Relaxed surfaces of ZrB4Sc2Cd2 (P-3m1)

Miller indices refer to the conventional cell with roughly a = 3.2 Å, c = 14.3 Å. A slab's termination, or an adsorbate's site, needn't be the most stable one. Unless it was free, the lattice is the bulk crystal's, which may come from another functional.

A (0001) slab (4 B, 2 Cd, 2 Sc and 1 Zr atoms), relaxed in r2SCAN:
9
Lattice="3.1756 0 0 -1.5878 2.7502 0 0 0 27.0323" pbc="T T F"
Cd 1.588 0.917 7.448
Sc 0 0 10.043
B 1.588 0.917 11.723
B 0 1.833 11.722
Zr 0 0 13.516
B 1.588 0.917 15.311
B 0 1.833 15.309
Sc 0 0 16.99
Cd 0 1.833 19.584

A (11-20) slab (28 B, 14 Cd, 14 Sc and 7 Zr atoms), relaxed in r2SCAN:
63
Lattice="5.5004 0 0 0 14.529 0 0 0 24.5269" pbc="T T F"
Sc 2.755 3.2 7.287
Sc 2.746 11.329 7.287
Zr 2.75 0 7.46
B 0.862 1.747 7.614
B 4.646 1.756 7.61
B 0.855 12.772 7.61
B 4.639 12.782 7.614
Cd 4.635 6.041 7.654
Cd 0.865 8.488 7.654
Cd 1.941 5.906 8.855
Cd 3.559 8.623 8.855
Zr 0 0 9.091
B 1.848 1.767 9.087
B 3.659 1.774 9.087
Sc 0.009 3.46 9.074
Sc 5.491 11.069 9.074
B 1.841 12.755 9.087
B 3.653 12.762 9.087
Sc 2.754 3.456 10.647
Sc 2.747 11.072 10.647
Zr 2.75 0 10.689
B 0.924 1.801 10.686
B 4.583 1.796 10.686
Cd 4.59 6.056 10.725
Cd 0.91 8.473 10.725
B 0.917 12.733 10.686
B 4.577 12.728 10.686
Zr 0 0 12.263
B 1.839 1.786 12.263
B 3.666 1.797 12.263
Sc 0.005 3.477 12.263
Cd 1.87 5.975 12.263
Cd 3.631 8.554 12.263
Sc 5.496 11.052 12.263
B 1.834 12.732 12.263
B 3.662 12.743 12.263
Zr 2.75 0 13.838
B 0.924 1.801 13.841
B 4.583 1.796 13.841
Cd 4.59 6.056 13.802
Cd 0.91 8.473 13.802
B 0.917 12.733 13.841
B 4.577 12.728 13.841
Sc 2.754 3.456 13.88
Sc 2.747 11.072 13.88
Zr 0 0 15.436
B 1.848 1.767 15.44
B 3.659 1.774 15.44
B 1.841 12.755 15.44
B 3.653 12.762 15.44
Sc 0.009 3.46 15.453
Sc 5.491 11.069 15.453
Cd 1.941 5.906 15.672
Cd 3.559 8.623 15.672
B 0.862 1.747 16.913
B 4.646 1.756 16.917
Cd 4.635 6.041 16.873
Cd 0.865 8.488 16.873
B 0.855 12.772 16.917
B 4.639 12.782 16.913
Zr 2.75 0 17.066
Sc 2.755 3.2 17.24
Sc 2.746 11.329 17.24

A (11-23) slab (28 B, 14 Cd, 14 Sc and 7 Zr atoms), relaxed in r2SCAN with the first 27 atoms held:
63
Lattice="5.5004 0 0 2.7502 15.2899 0 0 0 26.2132" pbc="T T F"
B 3.667 11.114 11.04
B 7.334 11.107 11.037
Sc 5.5 1.316 11.169
Cd 6.417 6.605 11.232
Zr 5.5 12.817 11.598
Cd 1.833 3.738 11.963
Sc 2.75 9.027 12.026
B 3.667 14.526 12.158
B 7.334 14.519 12.156
B 4.584 10.613 12.546
B 6.417 10.619 12.548
Sc 2.75 0.821 12.678
Cd 3.667 6.11 12.741
Zr 2.75 12.322 13.107
Cd 4.584 3.243 13.472
Sc 5.5 8.532 13.535
B 4.584 14.025 13.665
B 6.417 14.031 13.667
B 1.833 10.118 14.055
B 3.667 10.124 14.057
Sc 5.5 0.327 14.187
Cd 6.417 5.616 14.25
Zr 5.5 11.827 14.615
Cd 1.833 2.749 14.981
Sc 2.75 8.038 15.044
B 3.667 13.536 15.176
B 7.334 13.53 15.174
Sc 5.545 10.865 7.41
B 3.624 12.079 8.119
B 7.397 12.105 8.127
Cd 6.348 7.644 8.318
Zr 5.504 13.819 8.538
Sc 2.746 10.035 9.005
Cd 1.826 4.783 9.082
B 0.851 0.139 9.236
B 4.645 0.151 9.233
Sc 2.733 1.647 9.329
B 4.599 11.626 9.535
B 6.411 11.636 9.541
Cd 3.672 7.084 9.659
Zr 2.753 13.308 10.078
Cd 4.54 4.178 10.225
Sc 5.495 9.538 10.495
B 4.598 15.009 10.639
B 6.404 15.012 10.639
B 4.596 9.631 15.575
B 6.403 9.635 15.574
Sc 5.506 15.106 15.718
Cd 3.711 5.176 15.988
Zr 2.747 11.336 16.136
Cd 4.579 2.27 16.555
B 4.59 13.008 16.672
B 6.402 13.017 16.678
Sc 5.518 7.707 16.884
B 1.899 9.215 16.977
B 3.605 9.203 16.98
Cd 0.924 4.571 17.131
Sc 2.755 14.608 17.208
Zr 5.497 10.824 17.675
Cd 1.902 1.71 17.895
B 3.603 12.539 18.086
B 7.377 12.565 18.094
Sc 5.456 13.779 18.803

A (11-21) slab (28 B, 14 Cd, 14 Sc and 7 Zr atoms), relaxed in r2SCAN with the first 25 atoms held:
63
Lattice="5.5004 0 0 2.7502 14.6155 0 0 0 25.7777" pbc="T T F"
Sc 2.75 10.479 10.934
B 4.584 12.137 11.115
B 6.417 12.144 11.116
Zr 2.75 13.925 11.31
B 1.833 1.091 11.505
B 3.667 1.098 11.506
Sc 5.5 2.757 11.687
Cd 1.833 5.291 11.964
Cd 3.667 7.772 12.235
Sc 5.5 10.306 12.512
B 3.667 11.972 12.694
B 7.334 11.965 12.693
Zr 5.5 13.753 12.889
B 0.917 0.926 13.084
B 4.584 0.919 13.084
Sc 2.75 2.584 13.266
Cd 4.584 5.118 13.542
Cd 6.417 7.6 13.814
Sc 2.75 10.134 14.091
B 4.584 11.792 14.272
B 6.417 11.799 14.273
Zr 2.75 13.58 14.467
B 1.833 0.746 14.662
B 3.667 0.753 14.663
Sc 5.5 2.412 14.844
Sc 2.754 11.083 7.609
Cd 6.431 8.223 7.774
B 4.642 12.505 8.075
B 6.359 12.497 8.071
Zr 2.748 14.263 8.107
Sc 5.506 2.864 8.271
B 1.892 1.384 8.449
B 3.61 1.378 8.456
Cd 1.878 5.603 8.83
Cd 3.678 8.161 8.953
Sc 5.496 10.652 9.342
B 3.653 12.329 9.538
B 7.346 12.323 9.537
Zr 5.501 14.092 9.722
B 0.904 1.248 9.918
B 4.599 1.246 9.919
Sc 2.752 2.922 10.08
Cd 4.652 5.415 10.053
Cd 6.376 7.922 10.799
Cd 1.874 4.968 14.979
Cd 3.598 7.475 15.725
Sc 5.499 9.968 15.698
B 3.652 11.645 15.859
B 7.347 11.642 15.859
Zr 5.5 13.414 16.056
B 0.904 0.567 16.24
B 4.597 0.561 16.24
Sc 2.754 2.238 16.436
Cd 4.572 4.73 16.825
Cd 6.373 7.287 16.948
B 4.64 11.513 17.322
B 6.358 11.507 17.329
Sc 2.744 10.027 17.506
B 1.891 0.394 17.707
B 3.609 0.385 17.703
Zr 2.752 13.243 17.671
Cd 1.82 4.668 18.004
Sc 5.496 1.807 18.168

A (11-22) slab (28 B, 14 Cd, 14 Sc and 7 Zr atoms), relaxed in r2SCAN with the first 25 atoms held:
63
Lattice="5.5004 0 0 0 14.872 0 0 0 26.3322" pbc="T T F"
Cd 4.584 4.86 11.076
Zr 0 13.516 11.343
Cd 0.917 7.299 11.609
B 1.833 0.394 11.725
B 3.667 0.401 11.727
Sc 0 2.031 12.083
Sc 2.75 9.789 12.154
B 0.917 11.426 12.511
B 4.584 11.42 12.51
Cd 1.833 4.521 12.627
Zr 2.75 13.177 12.894
Cd 3.667 6.96 13.161
B 0.917 0.062 13.278
B 4.584 0.055 13.277
Sc 2.75 1.692 13.634
Sc 0 9.45 13.705
B 1.833 11.08 14.061
B 3.667 11.087 14.063
Cd 4.584 4.182 14.179
Zr 0 12.838 14.445
Cd 0.917 6.621 14.712
B 1.833 14.588 14.828
B 3.667 14.595 14.829
Sc 0 1.353 15.186
Sc 2.75 9.111 15.256
Sc 0.041 11.136 7.388
B 1.897 12.441 7.967
B 3.621 12.413 7.962
Zr 0.006 14.194 8.199
Cd 0.812 8.008 8.621
B 1.89 1.001 8.711
B 3.608 1.003 8.721
Sc 0.006 2.495 8.712
Sc 2.745 10.472 9.061
B 0.911 12.124 9.423
B 4.598 12.115 9.418
Cd 1.729 5.181 9.547
Zr 2.755 13.846 9.779
Cd 3.64 7.572 9.998
B 0.905 0.723 10.168
B 4.597 0.719 10.167
Sc 2.745 2.369 10.489
Sc 5.494 10.137 10.584
B 1.829 11.756 10.972
B 3.67 11.76 10.971
Cd 1.875 3.851 15.57
B 0.904 10.756 15.62
B 4.598 10.753 15.621
Zr 2.751 12.498 15.999
B 0.905 14.236 16.38
B 4.596 14.229 16.377
Cd 3.609 6.336 16.532
Sc 2.753 0.995 16.752
Sc 0.011 8.965 17.11
B 1.898 10.475 17.058
B 3.606 10.462 17.06
Cd 4.507 3.411 17.404
Cd 0.776 5.865 17.592
Zr 0.003 12.149 17.595
B 1.89 13.896 17.822
B 3.609 13.89 17.813
Sc 5.496 0.371 18.442
Cd 1.721 3.195 18.554

A (11-22) slab (28 B, 14 Cd, 14 Sc and 7 Zr atoms), relaxed in r2SCAN:
63
Lattice="5.5004 0 0 0 14.872 0 0 0 25.7879" pbc="T T F"
Sc 0.02 10.92 7.453
B 1.884 12.23 8.009
B 3.605 12.201 8.008
Zr 0.002 13.979 8.162
Sc 0.006 2.28 8.45
Cd 4.298 5.301 8.353
B 1.898 0.794 8.583
B 3.61 0.798 8.592
Cd 0.463 7.909 8.601
Sc 2.712 10.297 9.17
Cd 1.517 5.045 9.293
B 0.897 11.967 9.475
B 4.582 11.957 9.471
Zr 2.751 13.704 9.762
B 0.912 0.598 10.049
B 4.602 0.598 10.05
Cd 3.376 7.494 10.21
Sc 2.756 2.275 10.284
Sc 5.469 10.041 10.706
B 1.816 11.657 11.041
B 3.655 11.659 11.041
Cd 4.504 4.756 11.219
Zr 0 13.444 11.343
B 1.843 0.349 11.633
B 3.68 0.357 11.634
Cd 0.749 7.251 11.645
Sc 0.025 1.989 11.872
Sc 2.716 9.725 12.325
Cd 1.844 4.506 12.432
B 0.901 11.399 12.596
B 4.571 11.394 12.596
Zr 2.75 13.177 12.894
B 0.929 0.087 13.192
B 4.599 0.082 13.192
Cd 3.657 6.976 13.356
Sc 2.785 1.757 13.463
Sc 5.475 9.492 13.916
Cd 4.751 4.23 14.143
B 1.82 11.124 14.154
B 3.657 11.132 14.155
Zr 0 12.909 14.445
Cd 0.996 6.725 14.569
B 1.845 14.694 14.747
B 3.684 14.697 14.747
Sc 0.032 1.44 15.082
Sc 2.744 9.207 15.503
Cd 2.125 3.987 15.578
B 0.898 10.884 15.738
B 4.588 10.883 15.739
Zr 2.749 12.649 16.025
B 0.919 14.397 16.317
B 4.603 14.386 16.313
Cd 3.983 6.436 16.495
Sc 2.788 1.185 16.618
Cd 5.037 3.572 17.187
B 1.89 10.683 17.196
B 3.602 10.688 17.205
Sc 5.494 9.201 17.338
Cd 1.202 6.18 17.435
Zr 5.498 12.375 17.626
B 3.616 14.124 17.779
B 1.895 14.152 17.779
Sc 5.48 0.561 18.335
